Relaxed crystal structures

K2In2SnO6 (C2/m), relaxed in r2SCAN:
{"group": "C2/m", "cell": {"a": 5.627, "b": 9.684, "c": 6.547, "beta": 107.15}, "sites": [["K", "4g", 0, 0.1701, 0], ["Sn", "2c", 0, 0, 0.5], ["In", "4h", 0, 0.3347, 0.5], ["O", "4i", 0.2564, 0, 0.3252], ["O", "8j", 0.2181, 0.1616, 0.6759]]}
